Relaxed structures from a DFT study of the aqueous oxidation of the Ge-Si bond of GeH3-SiH3 (a cluster model of SiGe) by HO2⁻; 3 further explicit waters, multistep oxidation

They can include metastable forms and fragments. Learned potentials proposed many of the starting structures.

The products' complex (1 Ge, 13 H, 5 O and 1 Si atoms, charge -1, singlet), relaxed in B3LYP-D4 in a continuum of water:
20
pbc="F F F"
Ge -0.844 2.595 -0.08
Si -1.234 -1.843 -1.363
O -0.276 -1.029 -0.354
O 0.344 1.462 -0.851
O 2.793 1 0.37
O -1.041 -0.555 2.147
O 2.136 -1.745 0.399
H -0.508 3.974 -0.665
H -0.638 2.566 1.448
H -2.265 2.137 -0.454
H -0.574 -3.061 -1.93
H -2.492 -2.32 -0.707
H -1.663 -1.018 -2.535
H 0.082 0.499 -0.686
H 1.194 -1.529 0.111
H 2.675 0.028 0.45
H -0.921 0.398 2.27
H 1.952 1.284 -0.058
H -0.767 -0.723 1.199
H 2.046 -2.119 1.288

An intermediate (1 Ge, 13 H, 5 O and 1 Si atoms, charge -1, singlet), relaxed in B3LYP-D4 in a continuum of water:
20
pbc="F F F"
Ge 0.141 -2.832 -2.315
Si 0.045 -0.405 -1.485
O -1.133 1.96 -0.675
O 0.172 1.352 -0.89
O 1.811 1.785 1.172
O 0.435 0.191 2.893
O -1.909 1.086 1.799
H 0.884 -3.101 -3.678
H 0.852 -3.891 -1.391
H -1.229 -3.561 -2.587
H -0.744 -0.012 -2.687
H -0.733 -0.834 -0.288
H 1.539 -0.346 -1.469
H -1.391 1.644 0.233
H 1.738 2.715 1.434
H 1.197 1.681 0.39
H 0.615 -0.725 2.631
H 1.013 0.745 2.306
H -2.204 1.818 2.362
H -1.098 0.731 2.244

The reactants' complex (1 Ge, 13 H, 5 O and 1 Si atoms, charge -1, singlet), relaxed in B3LYP-D4 in a continuum of water:
20
pbc="F F F"
Ge 0.128 -1.151 -2.349
Si -0.525 1.082 -1.837
O 0.847 0.147 0.374
O 2.305 0.082 0.313
O -1.566 -0.014 3.07
O -0.141 -1.911 1.557
O 0.14 1.985 2.044
H -0.657 -2.176 -1.503
H -0.119 -1.51 -3.836
H 1.634 -1.384 -2.092
H -1.42 1.163 -0.657
H -1.34 1.591 -2.987
H 0.625 2.011 -1.726
H 2.459 -0.379 -0.531
H -1.157 -0.759 2.574
H -1.044 0.764 2.77
H -0.627 -2.395 0.873
H 0.298 -1.129 1.058
H 0.464 1.305 1.354
H -0.302 2.677 1.53
